Relaxed crystal structures

Nb6NiAl (Pm-3), relaxed in r2SCAN:
{"group": "Pm-3", "cell": {"a": 5.123}, "sites": [["Al", "1a", 0, 0, 0], ["Ni", "1b", 0.5, 0.5, 0.5], ["Nb", "6f", 0.2558, 0, 0.5]]}

Tc7Ni (P-6m2), relaxed in r2SCAN:
{"group": "P-6m2", "cell": {"a": 5.421, "c": 4.32}, "sites": [["Ni", "1a", 0, 0, 0], ["Tc", "3j", 0.4958, 0.5042, 0], ["Tc", "3k", 0.1643, 0.8357, 0.5], ["Tc", "1f", "2/3", "1/3", 0.5]]}

MoTc6Ni (P-6m2), relaxed in r2SCAN:
{"group": "P-6m2", "cell": {"a": 5.432, "c": 4.369}, "sites": [["Ni", "1a", 0, 0, 0], ["Tc", "3j", 0.4954, 0.5046, 0], ["Tc", "3k", 0.1638, 0.8362, 0.5], ["Mo", "1f", "2/3", "1/3", 0.5]]}

MoTc6Ni (P-6m2), relaxed in PBEsol:
{"group": "P-6m2", "cell": {"a": 5.409, "c": 4.343}, "sites": [["Ni", "1a", 0, 0, 0], ["Tc", "3j", 0.4959, 0.5041, 0], ["Tc", "3k", 0.1638, 0.8362, 0.5], ["Mo", "1f", "2/3", "1/3", 0.5]]}

Tc7Ni (P-3m1), relaxed in r2SCAN:
{"group": "P-3m1", "cell": {"a": 5.407, "c": 8.693}, "sites": [["Ni", "2d", "1/3", "2/3", 0.1234], ["Tc", "6i", 0.8363, 0.1637, 0.1191], ["Tc", "2d", "1/3", "2/3", 0.6246], ["Tc", "6i", 0.1667, 0.8333, 0.3774]]}

Tc7Ni (Pmmn), no spin, relaxed in r2SCAN:
{"group": "Pmmn", "origin": 2, "cell": {"a": 5.41, "b": 4.327, "c": 9.367}, "sites": [["Ni", "2a", 0.25, 0.25, 0.0842], ["Tc", "2b", 0.25, 0.75, 0.9173], ["Tc", "4f", -0.0011, 0.25, 0.3277], ["Tc", "2a", 0.25, 0.25, 0.5833], ["Tc", "2b", 0.25, 0.75, 0.4177], ["Tc", "4f", 0.0051, 0.25, 0.8389]]}

Tc9Ni (Amm2), relaxed in r2SCAN:
{"group": "Amm2", "cell": {"a": 4.327, "b": 13.606, "c": 4.696}, "sites": [["Ni", "2a", 0, 0, 0], ["Tc", "4d", 0, 0.1969, -0.0078], ["Tc", "4d", 0, 0.4007, 0.0019], ["Tc", "2b", 0.5, 0, 0.3248], ["Tc", "4e", 0.5, 0.2014, 0.3415], ["Tc", "4e", 0.5, 0.4017, 0.3353]]}

V6NiSi (Pm-3), relaxed in r2SCAN:
{"group": "Pm-3", "cell": {"a": 4.669}, "sites": [["Si", "1a", 0, 0, 0], ["Ni", "1b", 0.5, 0.5, 0.5], ["V", "6f", 0.2519, 0, 0.5]]}

Ti4Nb3Ni (P4/mmm), relaxed in r2SCAN:
{"group": "P4/mmm", "cell": {"a": 6.273, "c": 3.327}, "sites": [["Ni", "1a", 0, 0, 0], ["Nb", "1c", 0.5, 0.5, 0], ["Nb", "2f", 0, 0.5, 0], ["Ti", "4k", 0.2374, 0.2374, 0.5]]}

V4Tc3Ni (Im-3m), relaxed in r2SCAN:
{"group": "Im-3m", "cell": {"a": 5.976}, "sites": [["Ni", "2a", 0, 0, 0], ["Tc", "6b", 0, 0.5, 0.5], ["V", "8c", 0.25, 0.25, 0.25]]}

Tc9Ni (P21/m), relaxed in r2SCAN:
{"group": "P2_1/m", "cell": {"a": 5.422, "b": 4.336, "c": 13.56, "beta": 120.02}, "sites": [["Ni", "2e", 0.166, 0.25, 0.9324], ["Tc", "2e", 0.668, 0.25, 0.9342], ["Tc", "2e", 0.1654, 0.25, 0.128], ["Tc", "2e", 0.6542, 0.25, 0.1279], ["Tc", "2e", 0.1667, 0.25, 0.3332], ["Tc", "2e", 0.665, 0.25, 0.3317], ["Tc", "2e", 0.1679, 0.25, 0.5344], ["Tc", "2e", 0.669, 0.25, 0.5353], ["Tc", "2e", 0.175, 0.25, 0.7389], ["Tc", "2e", 0.6728, 0.25, 0.739]]}

Tc9Ni (P21/m), relaxed in r2SCAN:
{"group": "P2_1/m", "cell": {"a": 4.695, "b": 4.33, "c": 13.594, "beta": 90}, "sites": [["Ni", "2e", 0.8324, 0.25, 0.1001], ["Tc", "2e", 0.8243, 0.25, 0.2953], ["Tc", "2e", 0.8305, 0.25, 0.5], ["Tc", "2e", 0.8273, 0.25, 0.7023], ["Tc", "2e", 0.8386, 0.25, 0.9067], ["Tc", "2e", 0.329, 0.25, 0.0005], ["Tc", "2e", 0.3357, 0.25, 0.1967], ["Tc", "2e", 0.3308, 0.25, 0.3981], ["Tc", "2e", 0.33, 0.25, 0.6011], ["Tc", "2e", 0.331, 0.25, 0.8032]]}
